Relaxed structures from a DFT study of an O vacancy near the interface of SiO2 on the polar faces of 4H-SiC

They can include metastable forms and reference structures, such as a clean host or a free molecule. Learned potentials proposed many of the starting structures, and made any amorphous part.

A reaction's end (C91H10O62Si120), relaxed in r2SCAN:
283
Lattice="11.0972 0 0 -0.4268 11.089 0 -0.8096 0.6209 25.9901" pbc="T T T"
C 4.051 4.625 0.498
C 4.925 1.624 0.639
C 3.162 7.614 0.618
C 10.842 0.104 0.748
C 7.952 1.03 0.728
C 1.879 2.372 0.75
C 0.964 5.291 0.719
C 6.149 6.851 0.689
C 8.267 9.018 0.687
C 2.309 10.55 0.748
C 10.007 3.041 0.771
C 7.026 3.88 0.767
C 9.175 6.057 0.806
C 0.175 8.278 0.792
C 5.297 9.805 0.772
Si 3.617 2.888 1.231
Si 2.745 5.843 1.168
Si 6.59 2.166 1.343
Si 5.731 5.119 1.289
Si 7.846 7.311 1.345
Si 4.87 8.074 1.327
Si 1.887 8.807 1.337
Si 7.026 10.31 1.267
Si 1.451 0.652 1.371
Si 0.598 3.569 1.377
Si 8.73 4.307 1.384
Si -0.233 6.575 1.429
Si 9.975 9.49 1.368
Si 4.027 11.031 1.355
Si 9.625 1.356 1.487
C 2.745 5.832 3.12
C 1.462 0.658 3.249
C 6.589 2.141 3.228
C 3.614 2.889 3.156
C 5.723 5.1 3.188
C 7.87 7.308 3.225
C 4.874 8.06 3.209
C 1.9 8.793 3.223
C 9.994 9.511 3.248
C 7.029 10.3 3.184
C 4.03 11.025 3.231
C 9.597 1.379 3.32
C 0.612 3.599 3.254
C 8.73 4.345 3.255
C -0.227 6.56 3.281
Si 5.305 3.377 3.84
Si 2.334 4.115 3.82
Si 4.444 6.329 3.822
Si 6.588 8.558 3.834
Si 6.166 0.42 3.857
Si 3.18 1.168 3.85
Si 0.205 1.886 3.915
Si 8.293 2.623 3.888
Si 10.439 4.833 3.891
Si 7.434 5.583 3.853
Si 1.49 7.06 3.85
Si 9.576 7.793 3.884
Si 3.602 9.295 3.859
Si 0.615 10.016 3.872
Si 8.722 10.742 3.893
C 6.168 0.409 5.748
C 5.309 3.371 5.74
C 2.336 4.114 5.731
C 7.44 5.583 5.744
C 4.452 6.33 5.726
C 1.488 7.061 5.747
C 6.59 8.551 5.733
C 3.182 1.163 5.75
C 0.198 1.887 5.788
C 8.294 2.623 5.768
C 10.438 4.838 5.769
C 9.582 7.795 5.765
C 3.607 9.291 5.75
C 0.621 10.02 5.764
C 8.722 10.748 5.772
Si 1.481 0.66 6.398
Si 9.578 1.39 6.39
Si 6.583 2.132 6.383
Si 3.608 2.884 6.386
Si 0.633 3.617 6.388
Si 8.724 4.351 6.382
Si 5.729 5.098 6.369
Si 2.76 5.832 6.385
Si -0.224 6.565 6.381
Si 7.866 7.312 6.372
Si 4.884 8.054 6.37
Si 1.906 8.787 6.385
Si 10.009 9.522 6.39
Si 7.013 10.267 6.39
Si 4.035 11.015 6.383
C 1.483 0.664 8.284
C 9.579 1.391 8.263
C 6.58 2.126 8.267
C 3.609 2.88 8.283
C 0.636 3.618 8.267
C 8.729 4.347 8.258
C 5.733 5.099 8.254
C 2.761 5.83 8.281
C -0.221 6.567 8.26
C 7.868 7.314 8.251
C 4.887 8.053 8.263
C 1.909 8.788 8.271
C 10.013 9.527 8.265
C 7.013 10.269 8.275
C 4.034 11.01 8.276
Si 7.873 0.907 8.907
Si 4.875 1.642 8.931
Si 1.905 2.397 8.932
Si 10.028 3.112 8.884
Si 7.007 3.856 8.873
Si 4.04 4.6 8.929
Si 1.054 5.335 8.921
Si 9.157 6.084 8.874
Si 6.165 6.821 8.9
Si 3.189 7.556 8.917
Si 0.198 8.293 8.895
Si 8.3 9.038 8.895
Si 5.308 9.774 8.916
Si 2.332 10.514 8.912
Si -0.658 11.255 8.895
C 7.002 3.845 10.736
C 9.156 6.078 10.742
C 7.877 0.909 10.805
C 4.865 1.637 10.847
C 1.902 2.41 10.841
C 10.037 3.101 10.757
C 4.052 4.603 10.839
C 1.059 5.333 10.822
C 6.168 6.824 10.792
C 3.194 7.559 10.822
C 0.198 8.291 10.772
C 8.303 9.042 10.778
C 5.307 9.774 10.822
C 2.329 10.517 10.802
C -0.653 11.258 10.773
Si 8.726 4.324 11.296
Si 1.474 0.671 11.409
Si 9.601 1.395 11.421
Si 6.587 2.142 11.422
Si 5.787 5.094 11.437
Si -0.241 6.561 11.401
Si 7.882 7.306 11.399
Si 1.896 8.79 11.416
Si 10.021 9.532 11.386
Si 7.024 10.268 11.422
Si 3.602 2.896 11.503
Si 0.597 3.628 11.496
Si 2.768 5.834 11.463
Si 4.902 8.049 11.469
Si 4.02 10.989 11.475
C 8.713 4.245 13.074
C 1.48 0.675 13.271
C 9.612 1.377 13.336
C 6.573 2.125 13.314
C 5.843 5.097 13.319
C -0.245 6.554 13.259
C 7.894 7.316 13.259
C 1.885 8.796 13.294
C 10.027 9.535 13.25
C 7.019 10.276 13.312
C 2.79 5.853 13.368
C 4.918 8.049 13.418
C 4.015 10.966 13.423
C 3.599 2.916 13.47
C 0.558 3.643 13.454
Si 6.167 0.414 13.916
Si 8.31 2.631 13.872
Si 4.558 6.287 13.934
Si 1.426 7.071 13.882
Si 9.603 7.781 13.865
Si 6.669 8.531 13.947
Si 0.613 10.035 13.878
Si 8.748 10.75 13.884
Si 3.161 1.15 13.964
Si 0.211 1.879 13.97
Si 5.375 3.415 13.955
Si 2.251 4.185 14.043
Si 10.185 4.907 14.002
Si 7.72 5.539 13.964
Si 3.553 9.203 14.028
C 8.963 5.332 15.315
H 1.267 7.139 15.334
H 8.302 2.584 15.351
O 9.608 8.086 15.482
O 0.673 10.203 15.533
O 8.709 10.587 15.539
O 6.161 0.515 15.577
O 2.945 1.037 15.608
O 5.544 3.597 15.61
O 4.764 6.149 15.58
O 7.002 8.595 15.592
O 0.384 1.64 15.652
O 2.029 4.456 15.673
O 3.331 8.946 15.662
Si 8.497 9.071 16.108
Si 1.508 0.542 16.206
H 9.094 5.87 16.239
Si 5.195 4.895 16.518
H 10.262 1.687 16.863
Si 6.11 0.689 17.133
Si 2.414 5.112 17.098
O 2.437 6.73 17.122
Si 3.057 8.229 17.099
H 7.335 1.734 17.432
O 3.896 4.545 17.436
O 9.797 1.427 17.688
O 4.911 1.565 17.719
O 6.266 5.266 17.675
O 8.719 9.017 17.695
O 4.521 8.167 17.79
O 1.19 11.508 17.82
O 6.017 10.416 17.895
O 2.078 9.102 18.058
O 1.502 4.558 18.323
Si 8.598 2.163 18.386
O 8.651 3.755 18.47
O 8.93 6.494 18.649
Si 5.544 9.03 18.657
Si 8.383 8.007 18.902
Si 1.455 10.322 18.919
O 6.77 8.066 19.041
Si 4.545 2.24 19.171
O 2.981 2.58 19.304
Si 5.858 5.054 19.26
Si 8.674 5.097 19.431
O 5.485 3.491 19.473
Si 1.861 3.688 19.648
O 0.044 10.02 19.638
O 8.131 1.403 19.712
H 4.812 5.947 19.747
O 4.828 9.517 20.004
O 7.222 5.244 20.122
O 2.485 10.671 20.149
O 4.987 1.115 20.226
O 0.497 2.965 20.162
O 9.041 8.571 20.253
O 9.798 4.85 20.553
Si 4.03 10.746 20.665
Si 10.077 9.677 20.804
O 2.402 4.627 20.88
Si 8.63 1.144 21.254
Si -0.546 3.593 21.253
O 9.221 10.976 21.274
O 9.463 2.477 21.655
O 1.031 6.689 21.744
O -0.249 9.02 22.064
O 7.304 0.921 22.159
Si 1.621 5.236 22.173
O 4.475 10.683 22.217
O 0.363 4.208 22.461
Si 0.18 7.631 22.755
Si 5.594 11.518 23.061
O 9.951 6.787 23.193
O 2.498 5.485 23.507
O 5.213 1.573 23.826
O 1.135 7.912 24.034
O 8.827 4.45 24.085
O 4.093 3.693 24.213
O 9.747 2.021 24.287
O 5.055 5.984 24.294
O 3.926 8.179 24.257
O 6.664 8.237 24.267
O 2.373 10.108 24.322
O 8.697 10.37 24.315
O 6.155 10.641 24.276
O -0.01 11.235 24.318
O 2.615 1.573 24.355
Si 9.578 5.869 24.469
Si 3.659 5.167 24.606
Si 4.063 2.201 24.751
Si 5.308 7.503 24.814
Si 2.432 8.555 24.763
Si 7.307 9.66 24.827
Si 1.488 11.312 24.898
Si 9.622 11.62 24.877
Si 8.791 3.112 25.037
O 7.44 2.127 25.316
O -0.102 5.663 25.275
O 8.533 6.753 25.345
H 0.989 3.006 25.645
H 6.248 4.488 25.663
H -0.654 8.851 25.687
H 4.455 10.435 25.67

A reaction's end (C91H10O62Si120), relaxed in r2SCAN:
283
Lattice="11.0972 0 0 -0.4268 11.089 0 -0.8096 0.6209 25.9901" pbc="T T T"
C 4.072 4.643 0.511
C 4.941 1.642 0.626
C 3.175 7.631 0.622
C 10.858 0.118 0.749
C 7.967 1.05 0.724
C 1.893 2.389 0.747
C 0.976 5.31 0.721
C 6.164 6.871 0.696
C 8.279 9.038 0.685
C 2.324 10.566 0.746
C 10.02 3.059 0.774
C 7.039 3.896 0.772
C 9.185 6.073 0.81
C 0.186 8.294 0.794
C 5.311 9.821 0.767
Si 3.634 2.903 1.223
Si 2.759 5.859 1.166
Si 6.601 2.18 1.337
Si 5.747 5.137 1.294
Si 7.858 7.331 1.343
Si 4.882 8.091 1.324
Si 1.899 8.823 1.333
Si 7.039 10.328 1.259
Si 4.04 11.049 1.345
Si 1.465 0.666 1.367
Si 0.611 3.585 1.372
Si 8.743 4.322 1.384
Si -0.222 6.591 1.429
Si 9.987 9.506 1.363
Si 9.639 1.37 1.481
C 2.752 5.844 3.12
C 1.471 0.669 3.249
C 6.596 2.151 3.225
C 3.623 2.897 3.153
C 5.732 5.113 3.192
C 7.878 7.322 3.226
C 4.88 8.073 3.208
C 1.906 8.806 3.223
C 10.001 9.522 3.247
C 7.036 10.312 3.181
C 4.038 11.037 3.227
C 9.604 1.388 3.318
C 0.621 3.609 3.252
C 8.738 4.356 3.257
C -0.221 6.572 3.282
Si 3.187 1.177 3.846
Si 5.312 3.386 3.834
Si 2.343 4.124 3.813
Si 7.441 5.595 3.848
Si 4.45 6.341 3.817
Si 1.498 7.072 3.844
Si 6.593 8.571 3.829
Si 6.172 0.428 3.851
Si 0.212 1.895 3.91
Si 8.3 2.631 3.881
Si 10.447 4.843 3.884
Si 9.583 7.805 3.88
Si 3.608 9.307 3.855
Si 0.62 10.026 3.87
Si 8.728 10.751 3.888
C 6.168 0.411 5.745
C 5.312 3.375 5.737
C 2.342 4.119 5.727
C 7.442 5.591 5.74
C 4.452 6.338 5.722
C 1.492 7.068 5.741
C 6.589 8.56 5.729
C 3.183 1.167 5.751
C 0.199 1.892 5.786
C 8.296 2.626 5.763
C 10.442 4.844 5.764
C 9.584 7.802 5.764
C 3.606 9.299 5.751
C 0.62 10.024 5.766
C 8.723 10.75 5.77
Si 1.48 0.663 6.396
Si 9.577 1.39 6.381
Si 6.584 2.131 6.371
Si 3.611 2.886 6.38
Si 0.638 3.623 6.376
Si 8.726 4.355 6.368
Si 5.728 5.105 6.356
Si 2.761 5.838 6.377
Si -0.218 6.573 6.368
Si 7.863 7.322 6.359
Si 4.882 8.061 6.365
Si 1.905 8.792 6.383
Si 10.009 9.526 6.393
Si 7.014 10.272 6.389
Si 4.035 11.02 6.383
C 8.727 4.348 8.247
C 5.722 5.102 8.241
C -0.217 6.573 8.245
C 7.858 7.323 8.235
C 1.474 0.661 8.287
C 9.573 1.383 8.254
C 6.577 2.117 8.255
C 3.609 2.876 8.281
C 0.64 3.619 8.256
C 2.754 5.832 8.277
C 4.882 8.054 8.262
C 1.902 8.787 8.275
C 10.007 9.526 8.278
C 7.01 10.271 8.282
C 4.03 11.011 8.281
Si 6.988 3.848 8.837
Si 9.157 6.104 8.828
Si 7.87 0.908 8.914
Si 4.878 1.642 8.935
Si 1.904 2.391 8.923
Si 10.035 3.097 8.851
Si 4.028 4.598 8.916
Si 1.047 5.337 8.912
Si 6.159 6.821 8.887
Si 3.183 7.555 8.915
Si 0.193 8.291 8.902
Si 8.292 9.036 8.902
Si 5.304 9.773 8.917
Si 2.326 10.512 8.912
Si -0.67 11.256 8.907
C 10.043 3.081 10.714
C 6.976 3.833 10.69
C 9.153 6.105 10.678
C 7.871 0.908 10.826
C 1.898 2.394 10.83
C 4.029 4.595 10.825
C 1.042 5.329 10.824
C 6.158 6.814 10.786
C 3.184 7.551 10.823
C 0.185 8.282 10.795
C 8.287 9.031 10.798
C 5.302 9.768 10.821
C 2.317 10.508 10.8
C -0.678 11.259 10.799
C 4.872 1.635 10.865
Si 8.723 4.34 11.109
Si 1.461 0.659 11.411
Si 5.762 5.076 11.393
Si -0.268 6.547 11.404
Si 7.873 7.284 11.393
Si 1.889 8.784 11.423
Si 10.003 9.528 11.403
Si 7.011 10.264 11.442
Si 9.579 1.411 11.458
Si 6.597 2.146 11.454
Si 3.592 2.885 11.499
Si 0.595 3.607 11.464
Si 2.755 5.827 11.462
Si 4.892 8.044 11.463
Si 4.011 10.979 11.474
C 8.726 4.32 12.833
C 1.461 0.655 13.267
C 5.803 5.057 13.275
C -0.302 6.517 13.308
C 7.888 7.253 13.291
C 1.869 8.775 13.301
C 10.002 9.54 13.276
C 7.008 10.261 13.332
C 9.573 1.435 13.438
C 6.607 2.152 13.392
C 0.554 3.607 13.422
C 2.77 5.836 13.374
C 4.907 8.033 13.405
C 4.004 10.954 13.391
C 3.57 2.897 13.461
Si 7.623 5.419 13.808
Si 8.345 2.859 13.89
Si 10.182 4.774 13.864
Si 4.544 6.277 13.928
Si 1.405 7.052 13.903
Si 9.58 7.798 13.865
Si 0.605 10.022 13.889
Si 8.714 10.762 13.94
Si 6.147 0.4 13.964
Si 3.15 1.12 13.952
Si 0.214 1.853 14.013
Si 5.333 3.386 13.965
Si 6.646 8.507 13.965
Si 3.548 9.19 14.041
Si 2.237 4.168 14.058
C 8.701 4.39 15.159
H 1.234 7.132 15.347
O 9.511 7.937 15.499
O 0.663 10.177 15.54
O 6 0.38 15.579
O 2.954 0.983 15.582
O 5.485 3.587 15.602
O 4.792 6.144 15.557
O 6.959 8.545 15.601
O 8.706 10.507 15.575
O 0.43 1.634 15.665
O 2.004 4.423 15.687
O 3.348 8.901 15.669
Si 8.45 8.997 16.142
Si 1.522 0.519 16.206
H 8.687 4.427 16.245
Si 5.194 4.894 16.519
H 8.76 1.956 17.08
Si 2.4 5.098 17.116
O 2.369 6.712 17.072
Si 3.054 8.182 17.113
Si 5.994 0.61 17.169
O 3.898 4.584 17.435
H 7.025 1.553 17.494
O 6.338 5.223 17.608
O 4.621 1.294 17.738
O 8.689 8.973 17.715
O 5.882 10.255 17.845
O 1.226 11.484 17.822
O 4.476 8 17.851
O 2.092 9.086 18.055
H 0.233 1.503 18.328
O 1.54 4.567 18.383
Si 9.144 2.21 18.46
O 9.19 3.846 18.552
Si 5.495 8.925 18.681
O -0.607 1.4 18.776
O 9.008 6.536 18.766
Si 1.483 10.29 18.944
Si 8.366 8.01 18.97
Si 4.53 2.134 19.132
O 6.751 7.986 19.068
O 5.571 3.339 19.245
Si 5.99 4.895 19.198
O 3.024 2.638 19.42
Si 8.87 5.105 19.521
O 0.072 9.969 19.645
O 8.193 1.612 19.673
Si 1.948 3.784 19.758
H 4.957 5.763 19.755
O 4.798 9.427 20.039
O 7.348 5.037 20.059
O 5.017 1.078 20.248
O 2.506 10.651 20.168
O 0.607 3.109 20.341
O 8.976 8.675 20.293
Si 4.063 10.707 20.679
O 9.875 4.996 20.776
Si 10.061 9.754 20.81
O 2.491 4.77 20.949
Si 8.664 1.264 21.195
O 9.243 11.074 21.263
Si -0.479 3.691 21.399
O 9.521 2.557 21.717
O 1.047 6.776 21.784
O 7.337 0.999 22.123
O -0.285 9.087 22.086
Si 1.672 5.345 22.237
O 4.536 10.673 22.228
O 0.453 4.298 22.605
Si 0.161 7.706 22.771
Si 5.644 11.57 23.027
O 9.944 6.845 23.213
O 2.553 5.632 23.561
O 5.232 1.617 23.791
O 8.848 4.473 24.087
O 1.104 7.985 24.065
O 4.062 3.724 24.2
O 9.773 2.043 24.305
O 5.112 5.994 24.325
O 3.932 8.173 24.266
O 6.667 8.281 24.267
O 2.417 10.131 24.334
O 8.731 10.378 24.322
O 6.204 10.713 24.267
O 0.015 11.25 24.32
O 2.633 1.589 24.35
Si 9.589 5.899 24.468
Si 3.696 5.206 24.626
Si 4.081 2.225 24.726
Si 5.328 7.526 24.819
Si 2.441 8.573 24.764
Si 7.323 9.699 24.818
Si 1.513 11.327 24.894
Si 9.646 11.635 24.872
Si 8.807 3.135 25.035
O 7.451 2.158 25.315
O -0.094 5.691 25.28
O 8.53 6.765 25.35
H 1.002 3.02 25.642
H 6.263 4.509 25.668
H -0.642 8.865 25.689
H 4.471 10.451 25.663

A reaction's end (C91H10O62Si120), relaxed in r2SCAN:
283
Lattice="11.0972 0 0 -0.4268 11.089 0 -0.8096 0.6209 25.9901" pbc="T T T"
C 4.044 4.627 0.493
C 3.158 7.622 0.616
C 7.948 1.035 0.734
C 4.917 1.629 0.651
C 0.96 5.295 0.72
C 6.145 6.857 0.689
C 8.267 9.019 0.702
C 10.837 0.109 0.757
C 1.874 2.378 0.756
C 10.001 3.046 0.779
C 7.022 3.886 0.768
C 9.175 6.062 0.808
C 0.174 8.286 0.796
C 5.288 9.813 0.786
C 2.304 10.558 0.753
Si 3.613 2.894 1.233
Si 2.743 5.849 1.161
Si 6.585 2.171 1.343
Si 5.725 5.124 1.282
Si 7.843 7.314 1.346
Si 4.866 8.081 1.325
Si 1.886 8.816 1.336
Si 7.022 10.316 1.266
Si 1.447 0.658 1.375
Si 0.594 3.575 1.378
Si 8.727 4.314 1.383
Si -0.234 6.582 1.427
Si 9.974 9.496 1.372
Si 4.02 11.039 1.363
Si 9.621 1.361 1.491
C 2.747 5.844 3.119
C 6.59 2.152 3.232
C 3.615 2.899 3.16
C 5.723 5.111 3.187
C 7.871 7.318 3.229
C 4.873 8.072 3.211
C 1.902 8.806 3.226
C 7.03 10.312 3.188
C 4.029 11.037 3.241
C 1.464 0.669 3.256
C 9.598 1.389 3.326
C 0.614 3.61 3.258
C 8.731 4.357 3.256
C -0.224 6.573 3.282
C 9.997 9.522 3.254
Si 5.306 3.389 3.838
Si 2.337 4.128 3.817
Si 7.434 5.595 3.849
Si 4.446 6.342 3.818
Si 1.495 7.074 3.846
Si 6.588 8.572 3.831
Si 6.168 0.431 3.858
Si 3.181 1.181 3.855
Si 0.207 1.897 3.917
Si 8.295 2.634 3.886
Si 10.442 4.846 3.886
Si 9.579 7.805 3.883
Si 3.604 9.308 3.862
Si 0.617 10.028 3.876
Si 8.723 10.752 3.894
C 5.316 3.388 5.741
C 2.347 4.132 5.731
C 7.445 5.602 5.741
C 4.458 6.35 5.725
C 1.498 7.081 5.744
C 6.593 8.572 5.732
C 6.173 0.424 5.752
C 3.188 1.18 5.759
C 0.205 1.903 5.793
C 8.3 2.638 5.768
C 10.447 4.856 5.766
C 9.588 7.814 5.766
C 3.611 9.311 5.758
C 0.626 10.036 5.773
C 8.727 10.761 5.777
Si 1.487 0.675 6.405
Si 9.583 1.402 6.386
Si 6.59 2.145 6.378
Si 3.618 2.9 6.387
Si 0.645 3.636 6.379
Si 8.732 4.369 6.37
Si 5.734 5.119 6.359
Si 2.768 5.852 6.38
Si -0.21 6.586 6.368
Si 7.868 7.335 6.36
Si 4.889 8.075 6.371
Si 1.913 8.807 6.39
Si 10.015 9.539 6.397
Si 7.019 10.285 6.395
Si 4.042 11.034 6.392
C 8.741 4.372 8.247
C 5.736 5.126 8.243
C -0.2 6.597 8.244
C 7.871 7.348 8.236
C 1.493 0.683 8.297
C 9.588 1.404 8.258
C 6.591 2.141 8.263
C 3.625 2.898 8.289
C 0.656 3.641 8.257
C 2.771 5.855 8.28
C 4.897 8.08 8.269
C 1.92 8.813 8.283
C 10.022 9.549 8.283
C 7.023 10.294 8.289
C 4.047 11.035 8.292
Si 10.051 3.12 8.849
Si 7.003 3.874 8.839
Si 9.175 6.132 8.822
Si 7.886 0.932 8.92
Si 4.895 1.666 8.948
Si 1.923 2.415 8.93
Si 4.045 4.623 8.921
Si 1.065 5.36 8.91
Si 6.175 6.846 8.89
Si 3.2 7.58 8.92
Si 0.211 8.317 8.903
Si 8.308 9.063 8.906
Si 5.32 9.8 8.932
Si 2.348 10.539 8.929
Si -0.65 11.281 8.912
C 10.067 3.113 10.709
C 7 3.87 10.689
C 9.18 6.145 10.668
C 7.895 0.942 10.832
C 1.926 2.428 10.839
C 4.054 4.627 10.831
C 1.068 5.36 10.819
C 6.182 6.85 10.788
C 3.209 7.586 10.827
C 0.215 8.317 10.793
C 8.312 9.07 10.802
C 5.327 9.805 10.844
C 2.355 10.547 10.827
C -0.645 11.293 10.804
C 4.899 1.67 10.884
Si 8.75 4.379 11.093
Si 1.494 0.697 11.427
Si 5.788 5.114 11.398
Si -0.238 6.583 11.395
Si 7.9 7.322 11.386
Si 1.918 8.82 11.431
Si 10.034 9.563 11.401
Si 9.608 1.444 11.455
Si 6.626 2.188 11.46
Si 3.619 2.921 11.516
Si 0.618 3.639 11.46
Si 2.78 5.862 11.46
Si 4.918 8.078 11.474
Si 7.038 10.303 11.458
Si 4.052 11.023 11.52
C 8.761 4.375 12.814
C 1.503 0.701 13.288
C 5.835 5.108 13.281
C -0.259 6.559 13.293
C 7.923 7.3 13.278
C 1.907 8.821 13.307
C 10.045 9.578 13.271
C 9.605 1.474 13.426
C 6.651 2.213 13.39
C 0.58 3.645 13.412
C 2.799 5.879 13.366
C 4.938 8.073 13.417
C 7.044 10.305 13.353
C 3.606 2.945 13.487
C 4.067 11.014 13.479
Si 10.218 4.827 13.846
Si 7.66 5.474 13.794
Si 9.62 7.834 13.844
Si 8.388 2.918 13.864
Si 4.568 6.318 13.935
Si 1.442 7.096 13.904
Si 0.644 10.066 13.899
Si 8.759 10.788 13.94
Si 6.235 0.48 14.039
Si 3.185 1.175 14.006
Si 0.24 1.894 14.01
Si 5.378 3.442 13.981
Si 2.258 4.217 14.048
Si 6.682 8.545 13.968
Si 3.584 9.235 14.061
C 8.743 4.474 15.131
H 1.274 7.166 15.351
O 9.564 7.942 15.475
O 0.691 10.227 15.546
O 2.954 1.065 15.639
O 5.56 3.653 15.618
O 4.779 6.173 15.569
O 7.005 8.56 15.601
O 8.769 10.503 15.579
O 6.315 0.613 15.667
O 0.41 1.668 15.678
O 1.97 4.5 15.658
O 3.351 8.935 15.673
H 8.736 1.539 15.937
H 8.588 2.271 15.937
Si 8.506 8.987 16.14
Si 1.52 0.565 16.243
H 8.726 4.516 16.218
Si 5.168 4.927 16.542
Si 2.375 5.127 17.103
O 2.432 6.743 17.12
Si 3.083 8.235 17.129
Si 6.412 0.803 17.283
H 10.256 1.61 17.36
O 3.852 4.546 17.4
O 6.213 5.305 17.707
O 8.758 8.873 17.706
O 5.01 1.501 17.778
O 4.537 8.154 17.818
O 1.175 11.502 17.848
O 6.108 10.355 17.851
O 9.712 1.277 18.081
O 2.084 9.109 18.055
O 1.471 4.552 18.317
Si 8.253 1.93 18.381
O 8.432 3.581 18.428
O 8.866 6.323 18.585
Si 5.595 9.04 18.649
Si 8.386 7.85 18.903
Si 1.453 10.307 18.943
O 6.782 8.02 19.066
Si 4.551 2.209 19.166
O 2.975 2.552 19.206
Si 5.816 5.063 19.303
Si 8.591 4.914 19.375
O 5.402 3.518 19.492
Si 1.866 3.64 19.616
O 0.038 9.975 19.635
H 4.789 5.98 19.784
O 7.894 1.366 19.863
O 4.868 9.561 19.983
O 0.538 2.875 20.137
O 7.193 5.199 20.146
O 9.128 8.377 20.229
O 2.485 10.63 20.173
O 4.912 1.158 20.329
O 9.747 4.664 20.466
Si 4.036 10.743 20.681
Si 10.057 9.582 20.773
O 2.402 4.577 20.856
Si -0.546 3.465 21.202
O 9.113 10.821 21.219
Si 8.586 1.046 21.279
O 9.535 2.311 21.667
O 1.029 6.641 21.734
Si 1.599 5.173 22.142
O -0.242 8.988 22.056
O 4.486 10.626 22.236
O 7.335 0.861 22.302
O 0.335 4.152 22.405
Si 0.193 7.601 22.738
Si 5.578 11.468 23.105
O 9.961 6.768 23.192
O 2.471 5.411 23.492
O 5.181 1.523 23.856
O 1.156 7.888 24.017
O 8.808 4.456 24.099
O 4.137 3.688 24.233
O 9.751 2.034 24.31
O 5.029 5.995 24.285
O 3.931 8.204 24.261
O 6.677 8.219 24.275
O 2.356 10.117 24.324
O 8.675 10.383 24.327
O -0.025 11.231 24.33
O 2.59 1.594 24.374
O 6.102 10.601 24.352
Si 9.579 5.866 24.468
Si 3.646 5.154 24.589
Si 4.053 2.195 24.762
Si 5.303 7.508 24.809
Si 2.43 8.562 24.754
Si 7.3 9.65 24.842
Si 1.474 11.321 24.901
Si 9.609 11.627 24.883
Si 8.781 3.117 25.042
O 7.432 2.13 25.324
O -0.103 5.652 25.28
O 8.551 6.767 25.351
H 0.984 3.012 25.651
H 6.243 4.491 25.663
H -0.655 8.862 25.69
H 4.443 10.446 25.684
